Relaxed structures from a DFT study of these cases:
- the reaction O-H* + MoO2Cl2 → O-MoO2Cl* + HCl at a full inhibitor layer of (dimethylamino)trimethylsilane (bound by SiMe3(NMe2) + H* → SiC3H9* + C2H7N; 3.4 per nm²), less one molecule per cell, on amorphous TiO2 with 4.1 OH per nm²
- MoO2Cl2 adsorbed on a full inhibitor layer of (dimethylamino)trimethylsilane (bound by SiMe3(NMe2) + H* → SiC3H9* + C2H7N; 3.4 per nm²), less one molecule per cell, on amorphous TiO2 with 4.1 OH per nm²
- the reaction O-[C3H9Si]* + MoO2Cl2 → O-MoOCl2(O[C3H9Si])* at a full inhibitor layer of (dimethylamino)trimethylsilane (bound by SiMe3(NMe2) + H* → SiC3H9* + C2H7N; 3.4 per nm²), less one molecule per cell, on amorphous TiO2 with 4.1 OH per nm²
- MoO2Cl2 adsorbed on a full inhibitor layer of (dimethylamino)trimethylsilane (bound by SiMe3(NMe2) + H* → SiC3H9* + C2H7N; 3.4 per nm²) on amorphous TiO2 with 4.1 OH per nm²
- the reaction O-[C3H9Si]* + MoO2Cl2 → O-MoOCl2(O[C3H9Si])* at a full inhibitor layer of (dimethylamino)trimethylsilane (bound by SiMe3(NMe2) + H* → SiC3H9* + C2H7N; 3.4 per nm²) on amorphous TiO2 with 4.1 OH per nm²

They can include metastable forms and reference structures, such as a clean host or a free molecule. Learned potentials proposed many of the starting structures, and made any amorphous part.

A slab (C12Cl2H38MoO77Si4Ti36), relaxed in r2SCAN+rVV10 with the first 47 atoms held:
170
Lattice="13 0 0 -6.5 11.2583 0 0 0 30" pbc="T T F"
O 7.145 3.862 6
O -3.152 5.491 6.403
O 4.19 3.112 6.476
O 3.922 0.177 6.751
Ti 8.773 4.061 6.781
O -2.293 8.465 6.923
O 9.6 2.466 7.042
Ti 5.65 3.967 7.07
Ti -2.344 6.75 7.475
Ti 3.905 1.723 7.724
O 5.365 5.664 7.66
Ti -2.189 10.043 7.885
O -0.652 6.258 7.987
Ti 9.406 1.253 8.396
O 8.118 4.448 8.43
O 4.618 8.38 8.356
O 4.009 11.092 8.418
O 5.609 2.754 8.466
O 7.615 0.843 8.588
O 2.293 1.978 8.579
O -0.467 9.516 8.633
O -3.709 9.711 8.83
Ti 5.281 6.845 9.042
O 4.681 0.531 9.054
O -3.212 6.684 9.059
O 7.301 7.459 9.077
O 1.489 4.777 9.332
O 6.505 10.214 9.357
Ti 4.756 9.804 9.48
Ti 6.247 1.338 9.596
Ti 8.244 5.801 9.605
Ti 0.101 5.889 9.558
Ti -5.105 9.102 9.731
O 9.809 2.031 9.945
O 3.756 6.204 9.909
Ti 1.299 1.832 10.098
Ti 0.307 9.35 10.187
O 2.165 9.78 10.227
O -0.526 1.768 10.281
O 6.402 5.481 10.282
O 0.693 7.411 10.531
Ti 2.87 4.807 10.566
O -1.097 5.112 10.661
O 4.293 3.589 10.766
O 5.373 8.192 10.752
O -0.17 11.157 10.923
O 1.778 0.325 10.963
O 6.794 2.58 11.06
Ti 10.975 1.416 11.208
O 8.906 5.044 11.152
O -1.371 8.973 11.25
O 1.816 3.08 11.334
O 4.435 10.679 11.295
Ti 5.811 4.242 11.437
O -4.35 8.824 11.431
Ti -2.45 4.946 11.839
Ti 2.688 10.118 11.952
O 8.871 0.713 12.063
O 10.753 3.073 12.105
O 1.918 5.518 12.103
Ti 1.481 7.295 12.315
Ti 5.06 7.465 12.329
Ti -2.774 8.598 12.325
O 4.65 5.555 12.424
O 3.107 8.074 12.351
O 0.935 9.361 12.436
O -2.439 6.768 12.533
Ti 7.574 1.836 12.631
Ti 2.131 0.001 12.699
Ti -0.687 10.478 12.653
O -2.658 10.649 12.741
O 6.809 6.973 12.901
O 11.78 1.165 13.149
Ti 1.797 3.324 13.189
O 6.28 3.877 13.321
O 6.414 0.714 13.487
O -5.709 10.278 13.487
O 2.055 1.571 13.554
O 5.355 8.839 13.561
O 8.55 2.78 13.82
O -2.26 4.745 13.807
Ti -1.546 2.979 13.919
O 0.183 3.597 13.907
O -1.221 9.086 13.91
Ti 5.342 10.738 13.901
O 0.552 7.031 13.978
O -3.828 8.173 14.039
Ti 7.283 8.325 13.961
O 3.409 10.416 13.961
O 3.211 3.934 14.181
Ti 4.751 4.81 14.195
H 0.343 6.101 14.161
Ti -3.002 6.438 14.398
Ti 7.639 3.979 14.915
O 8.444 5.572 14.949
O 4.454 6.438 14.922
Ti -0.521 8.37 15.374
H 2.36 0.268 15.529
O -1.741 6.909 15.535
O 1.107 9.248 15.491
H 5.062 1.225 15.594
O 10.939 2.51 15.575
Ti 2.713 10.018 15.632
O 5.705 10.993 15.615
O 6.767 8.012 15.678
O 5.834 4.153 15.751
H 1.642 5.716 15.943
H -0.067 5.189 16.007
H -4.257 9.805 15.973
Ti 5.095 7.557 16.213
C -4.456 10.824 16.303
H 6.635 1.078 16.382
O 8.231 3.169 16.432
O 3.841 8.853 16.438
O 9.09 0.33 16.532
C 5.605 1.402 16.527
H 0.476 2.34 16.58
H 2.953 2.966 16.576
C 0.866 5.266 16.568
O -1.489 9.491 16.672
Ti 9.613 2.053 16.751
H 1.182 4.253 16.808
Si -6.187 11.172 16.876
Si 5.373 3.16 17.057
H -3.81 11.008 17.166
H 5.151 0.756 17.28
C 3.567 3.429 17.348
C 0.29 1.683 17.432
H 3.337 4.494 17.391
O -0.085 7.68 17.593
O 5.238 6.632 17.755
H -0.64 1.998 17.902
H 6.018 6.142 18.039
Si 0.554 6.208 18.132
H 6.597 9 18.081
H 1.101 1.823 18.153
H 3.294 2.988 18.311
Mo -1.457 8.844 18.346
C 6.336 10.041 18.276
H 7.224 4.177 18.408
O 10.106 2.289 18.456
O -2.733 7.787 18.549
H 5.272 10.095 18.516
C 6.283 3.665 18.61
H -1.641 5.147 18.561
H 2.766 7.231 18.566
C -0.721 5.296 19.132
C 2.115 6.525 19.087
H 6.531 2.77 19.187
H 5.65 4.291 19.244
H 2.674 5.593 19.204
H 6.901 10.34 19.164
Cl -2.348 10.783 19.282
H -0.327 4.306 19.38
H 7.768 0.723 19.729
H 2.634 10.874 19.671
Si 9.918 1.929 20.07
H -0.971 5.804 20.065
H 1.911 6.923 20.079
C 8.735 0.494 20.185
H 12.001 0.592 20.268
Cl -0.129 8.774 20.267
H 8.284 3.73 20.598
H -0.702 2.286 20.671
C 11.582 1.466 20.767
H 9.949 4.289 20.787
C 9.277 3.442 20.944
H 8.546 0.209 21.223
H 11.491 1.23 21.83
H 9.216 3.261 22.02
